Relaxed point defects in ScS2Cu (P3m1)

Each is one defect in a periodic cell, named by the atoms that it adds and removes. Nearby atoms may have rearranged, and its site needn't be the most stable one. Unless it was free, the lattice is the bulk crystal's, which may come from another functional.

One interstitial H atom (Cu12HS24Sc12, charge +1), loosely relaxed in HSE06:
49
Lattice="7.4687 0 -5.9965 -3.7343 6.4681 -5.9965 3.7343 6.4681 5.9965" pbc="T T T"
Cu 1.869 5.41 -8.408
Cu 5.602 5.407 -8.39
Cu 3.73 8.638 -8.387
S 3.732 4.311 -7.524
S 1.88 7.566 -7.485
S 5.596 7.565 -7.497
Sc 5.668 9.811 -6.147
Sc 7.478 0.039 -5.975
Sc 1.865 3.242 -5.959
Sc 5.614 3.239 -5.98
Sc 3.73 6.386 -6.045
Sc 0.009 6.491 -5.967
Sc 7.462 6.475 -5.975
S 5.596 5.399 -4.659
S 0.068 8.66 -4.665
S 7.407 8.657 -4.661
S 5.604 11.852 -4.675
S 3.744 2.169 -4.645
S 7.48 2.172 -4.644
S -1.864 5.413 -4.649
S 1.877 5.401 -4.649
S 3.76 8.544 -4.521
H 5.123 8.491 -4.377
Cu 0.001 2.175 -2.377
Cu 3.74 2.174 -2.391
Cu 1.852 5.409 -2.393
Cu 5.594 5.412 -2.403
Cu 9.336 5.414 -2.404
Cu -0.013 8.636 -2.41
Cu 7.465 8.625 -2.397
Cu 1.885 11.898 -2.396
Cu 3.657 8.649 -2.238
S 1.877 1.104 -1.492
S 0.006 4.327 -1.495
S 3.736 4.336 -1.515
S 7.469 4.336 -1.526
S 1.835 7.549 -1.468
S 5.596 7.563 -1.49
S 9.335 7.563 -1.508
S 0.022 10.809 -1.547
S 3.736 10.813 -1.487
Sc 5.558 3.323 -0.079
Sc 1.87 3.252 0.031
Sc 3.733 6.495 0.043
Sc 7.476 6.498 0.023
Sc 1.871 9.729 0.04
S 1.865 5.406 1.344
S 5.616 5.393 1.344
S 3.724 8.644 1.365

One interstitial H atom (Cu12HS24Sc12, atomic moments summing to 0.7 μB), loosely relaxed in HSE06:
49
Lattice="7.4687 0 -5.9965 -3.7343 6.4681 -5.9965 3.7343 6.4681 5.9965" pbc="T T T"
Sc 3.735 6.477 -11.974
Cu 1.871 5.406 -8.4
Cu 5.6 5.401 -8.39
Cu 3.731 8.649 -8.397
S 3.734 4.305 -7.518
S 1.881 7.561 -7.499
S 5.59 7.554 -7.503
Sc 5.583 9.757 -6.07
Sc 1.853 3.24 -5.953
Sc 5.624 3.236 -5.971
Sc 3.73 6.403 -6.039
Sc 0.004 6.492 -5.959
Sc 7.463 6.474 -5.963
Sc 1.953 9.738 -6.009
S 3.746 2.169 -4.657
S 7.489 2.162 -4.657
S 1.878 5.399 -4.653
S 5.589 5.396 -4.659
S 0.051 8.642 -4.659
S 7.449 8.63 -4.655
S 5.595 11.862 -4.661
S -1.866 5.406 -4.649
S 3.696 8.544 -4.545
H 5.102 8.818 -4.356
Cu 0.006 2.171 -2.394
Cu 3.736 2.174 -2.397
Cu 1.865 5.396 -2.395
Cu 5.574 5.42 -2.403
Cu 9.349 5.42 -2.403
Cu -0.014 8.638 -2.404
Cu 7.471 8.621 -2.399
Cu 1.882 11.885 -2.404
Cu 3.661 8.638 -2.258
S 7.461 4.36 -1.569
S 1.877 1.089 -1.502
S 0.004 4.321 -1.498
S 3.74 4.323 -1.499
S 1.832 7.537 -1.477
S 5.59 7.574 -1.506
S 9.345 7.563 -1.509
S 0.021 10.804 -1.537
S 3.74 10.804 -1.494
Sc 1.912 3.24 0.034
Sc 3.74 6.469 0.038
Sc 7.481 6.491 0.014
Sc 1.819 9.717 0.037
S 1.873 5.396 1.341
S 5.632 5.403 1.336
S 3.724 8.632 1.345

One interstitial H atom (Cu12HS24Sc12, charge -1), loosely relaxed in HSE06:
49
Lattice="7.4687 0 -5.9965 -3.7343 6.4681 -5.9965 3.7343 6.4681 5.9965" pbc="T T T"
Cu 1.844 5.404 -8.445
Cu 5.61 5.382 -8.378
Cu 3.716 8.622 -8.378
S 3.698 4.33 -7.555
S 1.841 7.546 -7.506
S 5.601 7.545 -7.54
Sc 5.543 3.263 -6.062
Sc 3.688 6.486 -6.004
Sc 5.643 9.737 -6.003
Sc -3.526 6.583 -5.891
Sc -0.199 6.584 -5.892
H -1.868 7.541 -5.342
S 3.707 2.183 -4.709
S 1.804 5.417 -4.707
S 5.566 5.402 -4.698
S 3.772 8.645 -4.696
S 7.473 8.58 -4.695
S 5.666 11.899 -4.709
S 7.289 2.255 -4.627
S -1.862 5.179 -4.625
S 0.188 8.725 -4.623
Cu -0.045 2.189 -2.444
Cu 3.761 2.179 -2.438
Cu 1.867 5.377 -2.447
Cu 5.586 5.385 -2.43
Cu 9.346 5.408 -2.45
Cu -0.002 8.644 -2.381
Cu 3.727 8.644 -2.43
Cu 7.473 8.623 -2.428
Cu 1.864 11.821 -2.439
S 1.861 1.081 -1.77
S 7.5 4.338 -1.559
S 1.874 7.51 -1.557
S 0.018 4.296 -1.51
S 3.726 4.298 -1.523
S 5.598 7.547 -1.545
S 9.35 7.55 -1.528
S 0.006 10.802 -1.515
S 3.725 10.8 -1.523
Sc 5.657 3.273 -0.061
Sc 1.869 9.638 -0.064
Sc 0.007 6.419 -0.005
Sc 3.739 6.42 -0.018
Sc 7.512 6.498 -0.018
Sc 5.56 9.722 -0.019
Sc 1.868 2.996 0.106
S 1.875 5.314 1.288
S 5.645 5.401 1.286
S 3.726 8.581 1.286
